Relaxed structures from a DFT study of Co substituting for Si at the (110) twin boundary in MnP-type NiSi

They can include metastable forms and reference structures, such as a clean host or a free molecule. Learned potentials proposed many of the starting structures, and made any amorphous part.

A slab (1 Co, 72 Ni and 71 Si atoms, net moment 1.7 μB), relaxed in r2SCAN with the first 24 atoms held:
144
Lattice="5.5689 6.1081 0 -5.5689 6.1081 0 0 0 37.12" pbc="T T F"
Si -1.821 2.359 17.306
Si -1.821 8.467 17.306
Ni 0.339 1.717 17.931
Ni -2.386 4.613 17.909
Ni 3.183 4.613 17.909
Ni 0.339 7.825 17.931
Si 1.032 3.9 18.268
Si 1.032 10.008 18.268
Si -3.737 6.305 18.835
Si 1.832 6.305 18.835
Ni -0.304 5.476 19.248
Ni -3.089 8.527 19.225
Ni 2.48 8.527 19.225
Ni -0.304 11.584 19.248
Si -0.96 3.261 19.644
Si -0.96 9.369 19.644
Si -1.754 6.962 20.218
Si 3.815 6.962 20.218
Ni -2.452 4.786 20.535
Ni 3.117 4.786 20.535
Ni 0.395 1.574 20.56
Ni 0.395 7.682 20.56
Si -4.607 5.432 21.175
Si 0.962 5.431 21.175
Si -1.679 5.716 6.491
Si 3.891 5.715 6.49
Ni 0.267 0.666 6.888
Ni -2.466 3.628 6.942
Ni 3.103 3.627 6.942
Ni 0.267 6.774 6.888
Si 0.972 2.783 7.088
Si 0.972 8.891 7.088
Si -3.855 5.219 7.542
Si 1.714 5.219 7.542
Ni -3.097 7.356 8.02
Ni 2.472 7.356 8.02
Ni -0.347 4.448 8.07
Ni -0.347 10.556 8.071
Si -0.966 6.74 8.691
Si 4.602 6.74 8.691
Si -1.859 2.969 8.977
Si -1.86 9.077 8.978
Ni 0.361 2.3 9.463
Ni -2.452 5.244 9.475
Ni 3.117 5.244 9.475
Ni 0.361 8.409 9.463
Si 0.935 4.536 9.973
Si 0.935 10.644 9.973
Si -3.68 6.993 10.335
Si 1.889 6.993 10.335
Ni 2.45 3.13 10.918
Ni -0.332 6.241 10.872
Ni 5.237 6.241 10.872
Ni 2.45 9.238 10.917
Si -0.926 2.394 11.378
Si -0.926 8.502 11.378
Si -1.857 4.844 11.762
Si 3.712 4.844 11.762
Ni 0.348 4.104 12.251
Ni -2.438 7.095 12.316
Ni 3.131 7.095 12.316
Ni 0.348 10.212 12.251
Si -4.627 6.37 12.77
Si 0.942 6.37 12.77
Si 1.856 2.697 13.176
Si 1.856 8.805 13.176
Ni -0.329 1.974 13.664
Ni -3.115 4.958 13.697
Ni 2.454 4.958 13.698
Ni -0.329 8.082 13.664
Si -0.923 4.232 14.151
Si -0.924 10.34 14.151
Si -1.835 6.657 14.597
Si 3.734 6.657 14.596
Ni -5.215 5.936 15.036
Ni 0.354 5.937 15.036
Ni -2.431 2.811 15.073
Ni -2.431 8.919 15.074
Si 0.942 2.056 15.608
Si 0.941 8.164 15.608
Si -3.677 4.532 15.966
Si 1.891 4.533 15.966
Ni -0.319 3.791 16.379
Ni -0.319 9.899 16.379
Ni -3.122 6.759 16.513
Ni 2.447 6.76 16.512
Si -0.886 6.076 16.999
Si 4.683 6.076 16.999
Si 1.902 3.032 21.475
Si 1.894 9.146 21.465
Ni -0.345 9.831 21.949
Ni -0.338 3.718 21.964
Ni -3.104 6.859 22.125
Ni 2.461 6.864 22.094
Si -0.889 1.495 22.513
Si -0.897 7.604 22.514
Si -1.839 5.124 22.86
Si 3.725 5.128 22.856
Ni -2.435 2.898 23.425
Ni -5.203 5.896 23.4
Ni 0.339 5.876 23.41
Ni -2.43 9.013 23.442
Si 0.968 3.617 23.864
Si 0.947 9.732 23.853
Si 1.825 7.315 24.303
Si -3.689 7.321 24.392
Ni -0.308 1.936 24.777
Ni -3.117 5.069 24.78
Ni 2.453 5.058 24.795
Ni -0.35 8.045 24.774
Si -0.932 5.819 25.346
Si 4.622 5.781 25.255
Si -1.836 3.358 25.657
Si -1.88 9.441 25.727
Ni 0.39 4.096 26.11
Ni 3.122 7.198 26.137
Ni 0.331 10.183 26.084
Ni -2.434 7.194 26.34
Si 0.936 7.928 26.709
Si 0.903 1.889 26.83
Si -3.822 5.53 27.028
Si 1.894 5.463 27.154
Ni 5.179 6.225 27.503
Ni 2.424 9.409 27.523
Ni -0.259 6.187 27.56
Ni 2.537 3.217 27.687
Si -0.936 4.015 27.965
Si -0.8 10.02 28.081
Si 3.544 7.59 28.33
Si -1.623 7.671 28.681
Ni -2.494 5.5 28.802
Ni 3.259 5.428 28.945
Ni -0.055 2.198 29.044
Ni 0.565 8.31 29.006
Co 1.056 4.291 29.537
Si -4.753 6.186 29.533
Si 1.826 10.062 29.844
Ni -3.393 7.873 29.93
Si 1.559 6.48 30.035
Ni -0.576 6.134 30.106
Ni -0.302 10.504 30.201
Si 3.153 3.642 30.327
Ni 2.923 8.258 30.305
Si -1.119 3.942 30.447

A slab (1 Co, 72 Ni and 71 Si atoms, net moment 2 μB), relaxed in r2SCAN with the first 24 atoms held:
144
Lattice="5.5689 6.1081 0 -5.5689 6.1081 0 0 0 37.12" pbc="T T F"
Si -1.821 2.359 17.306
Si -1.821 8.467 17.306
Ni 0.339 1.717 17.931
Ni -2.386 4.613 17.909
Ni 3.183 4.613 17.909
Ni 0.339 7.825 17.931
Si 1.032 3.9 18.268
Si 1.032 10.008 18.268
Si -3.737 6.305 18.835
Si 1.832 6.305 18.835
Ni -0.304 5.476 19.248
Ni -3.089 8.527 19.225
Ni 2.48 8.527 19.225
Ni -0.304 11.584 19.248
Si -0.96 3.261 19.644
Si -0.96 9.369 19.644
Si -1.754 6.962 20.218
Si 3.815 6.962 20.218
Ni -2.452 4.786 20.535
Ni 3.117 4.786 20.535
Ni 0.395 1.574 20.56
Ni 0.395 7.682 20.56
Si -4.607 5.432 21.175
Si 0.962 5.431 21.175
Si -1.678 5.717 6.49
Si 3.89 5.717 6.491
Ni 0.267 0.668 6.888
Ni -2.466 3.63 6.942
Ni 3.103 3.63 6.942
Ni 0.267 6.776 6.888
Si 0.972 2.785 7.088
Si 0.972 8.893 7.088
Si -3.854 5.221 7.542
Si 1.714 5.221 7.542
Ni -3.097 7.358 8.02
Ni 2.472 7.358 8.019
Ni -0.347 4.45 8.071
Ni -0.347 10.559 8.071
Si -0.967 6.742 8.691
Si 4.603 6.742 8.691
Si -1.86 2.971 8.977
Si -1.859 9.079 8.977
Ni 0.361 2.302 9.463
Ni -2.452 5.246 9.475
Ni 3.117 5.246 9.475
Ni 0.361 8.41 9.462
Si 0.935 4.538 9.973
Si 0.935 10.646 9.973
Si -3.681 6.995 10.336
Si 1.888 6.995 10.335
Ni 2.45 3.132 10.917
Ni -0.332 6.243 10.872
Ni 5.237 6.243 10.872
Ni 2.45 9.24 10.917
Si -0.926 2.396 11.378
Si -0.926 8.504 11.378
Si -1.857 4.846 11.762
Si 3.712 4.846 11.763
Ni 0.348 4.106 12.25
Ni -2.437 7.096 12.316
Ni 3.131 7.097 12.316
Ni 0.348 10.214 12.251
Si -4.627 6.371 12.77
Si 0.942 6.372 12.769
Si 1.856 2.699 13.176
Si 1.856 8.807 13.176
Ni -0.329 1.976 13.664
Ni -3.115 4.96 13.698
Ni 2.454 4.96 13.697
Ni -0.329 8.084 13.664
Si -0.923 4.234 14.151
Si -0.923 10.342 14.151
Si -1.835 6.659 14.596
Si 3.734 6.659 14.596
Ni -5.215 5.937 15.036
Ni 0.354 5.938 15.036
Ni -2.431 2.813 15.074
Ni -2.431 8.92 15.073
Si 0.942 2.057 15.608
Si 0.942 8.165 15.608
Si -3.678 4.533 15.966
Si 1.891 4.533 15.965
Ni -0.319 3.792 16.38
Ni -0.32 9.901 16.379
Ni -3.122 6.76 16.513
Ni 2.447 6.76 16.512
Si -0.886 6.077 16.999
Si 4.683 6.077 16.999
Si 1.892 3.037 21.478
Si 1.892 9.147 21.465
Ni -0.33 3.712 21.977
Ni -0.35 9.837 21.953
Ni -3.108 6.858 22.108
Ni 2.471 6.86 22.104
Si -0.885 1.484 22.518
Si -0.896 7.606 22.498
Si -1.824 5.132 22.861
Si 3.714 5.127 22.889
Ni -2.424 2.903 23.415
Ni -5.226 5.868 23.431
Ni 0.369 5.89 23.384
Ni -2.441 9.016 23.428
Si 0.979 9.715 23.836
Si 0.935 3.66 23.938
Si -3.72 7.312 24.316
Si 1.868 7.312 24.35
Ni -0.321 8.032 24.736
Ni -0.339 1.949 24.77
Ni -3.083 5.052 24.779
Ni 2.445 5.074 24.848
Si -0.909 5.742 25.279
Si 4.628 5.84 25.352
Si -1.899 3.304 25.698
Si -1.837 9.455 25.654
Ni 0.438 10.27 26.036
Ni -2.401 7.211 26.132
Ni 0.272 4.029 26.281
Ni 3.071 7.172 26.303
Si 1.056 1.794 26.658
Si 0.818 7.952 26.727
Si -3.583 5.519 27.218
Si 1.753 5.527 27.257
Ni -0.43 6.22 27.473
Ni 2.482 3.36 27.586
Ni 5.327 6.222 27.596
Ni 2.392 9.297 27.578
Si -0.898 10.108 27.812
Si -1.13 4.084 28.196
Si 3.787 7.654 28.554
Ni 0.402 2.423 28.698
Ni -2.726 7.318 28.719
Ni -0.13 8.204 28.902
Ni 3.307 5.425 28.952
Ni -2.98 4.897 29.403
Co 1.171 6.332 29.663
Si 1.632 4.07 29.83
Si -1.116 6.216 29.766
Si -4.593 6.471 29.757
Ni 0.073 10.537 29.753
Si 1.727 8.98 29.937
Si -1.869 9.209 29.895
Ni -0.478 4.145 30.383
Ni 3.042 7.374 30.639
Si -0.428 1.93 30.849

A slab (72 Ni and 72 Si atoms), relaxed in r2SCAN with the first 24 atoms held:
144
Lattice="5.5689 6.1081 0 -5.5689 6.1081 0 0 0 37.12" pbc="T T F"
Si -1.821 2.359 17.306
Si -1.821 8.467 17.306
Ni 0.339 1.717 17.931
Ni -2.386 4.613 17.909
Ni 3.183 4.613 17.909
Ni 0.339 7.825 17.931
Si 1.032 3.9 18.268
Si 1.032 10.008 18.268
Si -3.737 6.305 18.835
Si 1.832 6.305 18.835
Ni -0.304 5.476 19.248
Ni -3.089 8.527 19.225
Ni 2.48 8.527 19.225
Ni -0.304 11.584 19.248
Si -0.96 3.261 19.644
Si -0.96 9.369 19.644
Si -1.754 6.962 20.218
Si 3.815 6.962 20.218
Ni -2.452 4.786 20.535
Ni 3.117 4.786 20.535
Ni 0.395 1.574 20.56
Ni 0.395 7.682 20.56
Si -4.607 5.432 21.175
Si 0.962 5.431 21.175
Si -1.678 5.715 6.49
Si 3.89 5.716 6.492
Ni 0.267 0.666 6.888
Ni -2.466 3.628 6.942
Ni 3.103 3.628 6.942
Ni 0.267 6.774 6.888
Si 0.972 2.784 7.088
Si 0.972 8.892 7.088
Si -3.854 5.219 7.542
Si 1.714 5.219 7.542
Ni -3.097 7.356 8.02
Ni 2.472 7.356 8.02
Ni -0.347 4.449 8.071
Ni -0.347 10.557 8.071
Si -0.967 6.74 8.691
Si 4.603 6.74 8.692
Si -1.86 2.969 8.978
Si -1.859 9.077 8.978
Ni 0.361 2.301 9.463
Ni -2.452 5.244 9.475
Ni 3.117 5.244 9.475
Ni 0.361 8.409 9.463
Si 0.935 4.536 9.973
Si 0.935 10.644 9.973
Si -3.68 6.993 10.336
Si 1.888 6.993 10.335
Ni 2.45 3.13 10.918
Ni -0.332 6.241 10.872
Ni 5.237 6.242 10.872
Ni 2.45 9.238 10.918
Si -0.926 2.394 11.378
Si -0.926 8.502 11.379
Si -1.857 4.844 11.763
Si 3.712 4.844 11.763
Ni 0.348 4.104 12.251
Ni -2.437 7.095 12.316
Ni 3.131 7.095 12.316
Ni 0.348 10.212 12.25
Si -4.626 6.37 12.77
Si 0.942 6.37 12.77
Si 1.856 2.697 13.176
Si 1.856 8.806 13.176
Ni -0.329 1.974 13.663
Ni -3.115 4.958 13.698
Ni 2.454 4.958 13.697
Ni -0.329 8.083 13.665
Si -0.923 4.232 14.151
Si -0.923 10.34 14.15
Si -1.835 6.658 14.597
Si 3.735 6.657 14.597
Ni -5.215 5.936 15.036
Ni 0.354 5.936 15.036
Ni -2.43 2.811 15.074
Ni -2.431 8.919 15.074
Si 0.941 2.056 15.608
Si 0.942 8.164 15.608
Si -3.677 4.532 15.966
Si 1.892 4.533 15.965
Ni -0.319 3.792 16.38
Ni -0.319 9.9 16.378
Ni -3.122 6.759 16.513
Ni 2.448 6.759 16.513
Si -0.886 6.076 17
Si 4.683 6.076 16.999
Si 1.896 3.035 21.472
Si 1.894 9.145 21.463
Ni -0.347 9.834 21.948
Ni -0.333 3.719 21.976
Ni -3.102 6.856 22.107
Ni 2.464 6.859 22.113
Si -0.893 1.488 22.503
Si -0.887 7.601 22.505
Si -1.822 5.135 22.875
Si 3.722 5.127 22.872
Ni -2.429 2.903 23.416
Ni -5.22 5.882 23.408
Ni 0.356 5.884 23.415
Ni -2.431 9.015 23.426
Si 0.969 9.729 23.843
Si 0.945 3.645 23.911
Si -3.708 7.317 24.31
Si 1.851 7.318 24.35
Ni -0.341 1.944 24.745
Ni -3.096 5.066 24.782
Ni 2.45 5.066 24.82
Ni -0.316 8.029 24.752
Si 4.647 5.824 25.334
Si -0.903 5.794 25.378
Si -1.797 9.472 25.649
Si -1.898 3.322 25.679
Ni 0.404 10.222 26.064
Ni 0.28 4.047 26.231
Ni -2.406 7.245 26.17
Ni 3.091 7.186 26.25
Si 1.016 1.787 26.629
Si 0.802 7.93 26.785
Si -3.657 5.547 27.108
Si 1.8 5.508 27.115
Ni 2.485 3.351 27.485
Ni 5.315 6.198 27.578
Ni 2.348 9.357 27.578
Ni -0.355 6.213 27.756
Si -0.89 9.978 27.925
Si -1.146 4.058 28.073
Si 3.82 7.673 28.448
Ni 0.397 2.517 28.633
Ni 3.283 5.425 28.877
Ni -2.688 5.334 29.146
Ni 0.275 8.321 29.143
Ni -2.652 7.884 29.329
Si 1.19 6.168 29.58
Ni 0.352 10.781 29.658
Si 1.895 3.809 29.775
Si -4.591 6.763 29.789
Si 2.156 9.516 29.985
Ni -0.258 4.485 30.124
Si -1.079 6.597 30.167
Ni 2.754 7.514 30.355
Si -1.385 9.569 30.388
Si -0.758 2.297 30.708
